Relaxed structures from a DFT study of interstitial Cu at the quadruple Shockley stacking fault (4,4) on (0001) in SiC (P63mc); 4H polytype

They can include metastable forms, forms that only their symmetry keeps from distorting, and reference structures, such as a clean host or a free molecule. Many lattices were held, and may come from another functional. Learned potentials proposed many of the starting structures, and made any amorphous part.

A periodic cell with the fault and a point defect at one site (144 C, 1 Cu and 144 Si atoms, charge +1), relaxed in r2SCAN:
289
Lattice="9.2277 -5.3276 0 0 10.6552 0 0 0 30.1986" pbc="T T T"
Si 4.614 -2.663 0.002
Si 7.69 -2.663 0.002
Si 0.001 0.001 0.002
Si 3.077 0.001 0.002
Si 6.152 0.001 0.002
Si 1.539 2.664 0.002
Si 4.614 2.664 0.002
Si 7.69 2.664 0.002
Si 0 5.328 0.002
Si 3.077 5.328 0.002
Si 6.153 5.328 0.002
Si 1.539 7.992 0.002
C 4.614 -2.664 1.896
C 7.69 -2.664 1.896
C 0 0 1.896
C 3.076 0 1.897
C 6.152 0 1.896
C 1.538 2.664 1.897
C 4.614 2.664 1.897
C 7.69 2.664 1.896
C 0 5.328 1.895
C 3.076 5.327 1.896
C 6.152 5.328 1.896
C 1.538 7.991 1.896
Si 6.152 -3.552 2.513
Si 1.538 -0.889 2.513
Si 4.614 -0.889 2.513
Si 7.69 -0.888 2.513
Si -0.001 1.776 2.513
Si 3.076 1.776 2.513
Si 6.153 1.776 2.513
Si 1.537 4.44 2.513
Si 4.615 4.44 2.513
Si 7.69 4.44 2.513
Si 0 7.103 2.513
Si 3.076 7.104 2.513
C 6.151 -3.552 4.403
C 9.225 -3.552 4.404
C 4.614 -0.89 4.404
C 7.69 -0.889 4.403
C 3.075 1.775 4.405
C 6.153 1.776 4.404
C 1.537 4.441 4.404
C 4.614 4.441 4.404
C 7.689 4.439 4.404
C 0 7.103 4.403
C 3.076 7.104 4.403
C 1.537 9.765 4.404
Si 6.154 -1.778 5.027
Si 1.534 0.885 5.022
Si 4.617 0.885 5.022
Si 7.692 0.886 5.027
Si -0.001 3.551 5.027
Si 3.075 3.555 5.022
Si 6.152 3.551 5.028
Si 9.225 3.55 5.027
Si 1.538 6.218 5.027
Si 4.613 6.218 5.027
Si 7.687 6.214 5.027
Si 3.075 8.878 5.027
C 3.075 -1.776 6.928
C 6.156 -1.779 6.925
C 1.532 0.884 6.92
C 4.618 0.884 6.92
C 7.693 0.884 6.925
C 9.222 3.549 6.925
C 0 3.551 6.928
C 3.075 3.557 6.92
C 6.15 3.551 6.928
C 1.537 6.221 6.925
C 4.613 6.22 6.925
C 7.684 6.212 6.925
Si 9.219 -3.556 7.533
Si 4.621 -0.893 7.533
Si 7.69 -0.889 7.548
Si 3.075 1.775 7.505
Si 6.159 1.771 7.533
Si 1.537 4.448 7.533
Si 4.613 4.448 7.533
Si 7.688 4.438 7.548
Si -0.001 7.103 7.547
Si 3.075 7.105 7.548
Si 6.151 7.103 7.548
Si 1.53 9.762 7.533
C 9.199 -3.561 9.431
C 4.633 -0.908 9.431
C 7.689 -0.889 9.445
C 3.075 1.775 9.361
C 6.178 1.767 9.431
C 9.226 1.775 9.443
C 7.688 4.439 9.445
C 1.531 4.466 9.43
C 4.619 4.466 9.431
C 3.075 7.103 9.445
C 6.151 7.103 9.443
C 1.516 9.748 9.431
Si 3.075 -0.098 10
Si 1.451 2.712 10
Si 4.697 2.712 10
Si 7.674 -2.661 10.075
Si 6.156 -0.004 10.072
Si 9.216 0.01 10.075
Si 7.703 2.666 10.075
Si 3.075 5.334 10.072
Si 6.16 5.338 10.075
Si 9.221 5.323 10.072
Si 1.532 7.976 10.075
Si 4.617 7.976 10.075
Cu 3.074 1.777 11.327
C 7.683 -2.665 11.966
C 3.075 -0.074 11.996
C 6.175 -0.014 11.964
C 9.225 0.005 11.966
C 1.473 2.701 11.997
C 4.677 2.7 11.996
C 7.694 2.663 11.966
C 6.152 5.332 11.966
C 9.203 5.314 11.964
C 3.075 5.355 11.964
C 1.533 7.987 11.966
C 4.616 7.987 11.966
Si 6.152 -1.788 12.603
Si 9.195 -1.758 12.613
Si 7.699 0.893 12.603
Si 9.226 3.54 12.603
Si 6.182 3.569 12.613
Si 1.527 6.222 12.603
Si 4.623 6.222 12.603
Si 7.678 6.22 12.603
Si 3.075 8.843 12.613
Si 1.454 0.84 12.671
Si 4.696 0.839 12.67
Si 3.075 3.647 12.671
C 7.689 -4.438 14.486
C 6.149 -1.776 14.486
C 9.22 -1.772 14.493
C 1.53 0.884 14.517
C 4.62 0.884 14.517
C 7.689 0.89 14.486
C 3.075 3.56 14.517
C 6.158 3.556 14.493
C 1.536 6.215 14.486
C 4.615 6.215 14.486
C 0.001 8.879 14.486
C 3.075 8.871 14.493
Si 6.151 -3.552 15.128
Si 9.215 -3.545 15.139
Si 4.613 -0.901 15.139
Si 7.684 -0.885 15.131
Si 3.075 1.776 15.134
Si 6.162 1.783 15.139
Si 1.525 4.446 15.139
Si 4.625 4.446 15.139
Si 7.694 4.443 15.131
Si -0.001 7.103 15.127
Si 3.075 7.097 15.131
Si 1.537 9.754 15.139
C 6.151 -3.551 17.014
C 9.225 -3.549 17.02
C 4.613 -0.891 17.02
C 7.687 -0.886 17.016
C 3.075 1.776 17.015
C 6.153 1.778 17.019
C 1.534 4.441 17.019
C 4.616 4.441 17.02
C 7.692 4.441 17.016
C -0.001 7.104 17.013
C 3.075 7.101 17.016
C 1.538 9.764 17.019
Si 7.688 -4.439 17.648
Si 6.152 -1.776 17.648
Si 9.224 -1.774 17.649
Si 1.536 0.887 17.647
Si 4.614 0.888 17.647
Si 7.69 0.888 17.648
Si 3.075 3.553 17.646
Si 6.154 3.554 17.649
Si 1.537 6.217 17.647
Si 4.614 6.217 17.647
Si -0.001 8.879 17.647
Si 3.075 8.876 17.649
C 7.69 -4.439 19.526
C 3.076 -1.776 19.527
C 6.152 -1.776 19.526
C 1.538 0.889 19.525
C 4.614 0.889 19.525
C 7.691 0.889 19.526
C 0 3.553 19.527
C 3.076 3.552 19.525
C 6.153 3.553 19.527
C 1.538 6.217 19.526
C 4.615 6.217 19.526
C 0 8.88 19.526
Si 4.615 -2.663 20.157
Si 7.69 -2.663 20.157
Si 0 0.001 20.155
Si 3.076 0 20.156
Si 6.152 0.001 20.155
Si 1.538 2.665 20.156
Si 4.614 2.665 20.155
Si 7.691 2.664 20.157
Si 0 5.329 20.157
Si 3.076 5.329 20.155
Si 6.152 5.329 20.157
Si 1.538 7.992 20.157
C 4.615 -2.663 22.038
C 7.691 -2.663 22.037
C 0.001 0.001 22.037
C 3.077 0.002 22.037
C 6.153 0.001 22.037
C 1.539 2.665 22.037
C 4.615 2.665 22.036
C 7.691 2.665 22.037
C 0.001 5.329 22.037
C 3.077 5.328 22.036
C 6.153 5.329 22.037
C 1.539 7.992 22.037
Si 6.153 -3.551 22.665
Si 1.539 -0.887 22.664
Si 4.615 -0.887 22.664
Si 7.691 -0.887 22.664
Si 0.001 1.777 22.664
Si 3.077 1.777 22.664
Si 6.153 1.777 22.664
Si 1.539 4.441 22.664
Si 4.615 4.441 22.664
Si 7.691 4.441 22.664
Si 0.001 7.105 22.665
Si 3.077 7.104 22.664
C 6.153 -3.551 24.547
C 1.539 -0.887 24.546
C 4.615 -0.887 24.546
C 7.691 -0.887 24.546
C 0.001 1.777 24.546
C 3.077 1.777 24.547
C 6.153 1.777 24.546
C 1.539 4.441 24.546
C 4.615 4.441 24.546
C 7.691 4.441 24.546
C 0.001 7.104 24.547
C 3.077 7.104 24.546
Si 7.691 -4.439 25.177
Si 3.077 -1.775 25.176
Si 6.153 -1.775 25.176
Si 1.539 0.889 25.176
Si 4.615 0.889 25.177
Si 7.691 0.889 25.177
Si 0.001 3.553 25.176
Si 3.077 3.553 25.177
Si 6.153 3.553 25.176
Si 1.539 6.217 25.177
Si 4.615 6.216 25.177
Si 0.002 8.88 25.176
C 7.691 -4.439 27.067
C 3.077 -1.775 27.067
C 6.153 -1.775 27.067
C 1.539 0.889 27.067
C 4.615 0.889 27.067
C 7.691 0.889 27.067
C 0.001 3.553 27.067
C 3.077 3.553 27.067
C 6.153 3.553 27.067
C 1.539 6.216 27.067
C 4.615 6.216 27.067
C 0.001 8.88 27.067
Si 6.153 -3.551 27.688
Si 1.539 -0.887 27.688
Si 4.615 -0.887 27.688
Si 7.69 -0.887 27.688
Si 0.001 1.777 27.688
Si 3.077 1.777 27.688
Si 6.153 1.777 27.688
Si 1.539 4.441 27.688
Si 4.615 4.441 27.688
Si 7.691 4.441 27.688
Si 0.001 7.104 27.688
Si 3.077 7.104 27.688
C 6.152 -3.551 29.574
C 1.539 -0.887 29.574
C 4.614 -0.888 29.574
C 7.69 -0.887 29.574
C 0.001 1.776 29.574
C 3.076 1.776 29.574
C 6.152 1.776 29.574
C 1.539 4.44 29.574
C 4.615 4.44 29.574
C 7.691 4.44 29.574
C 0.001 7.104 29.574
C 3.077 7.104 29.574
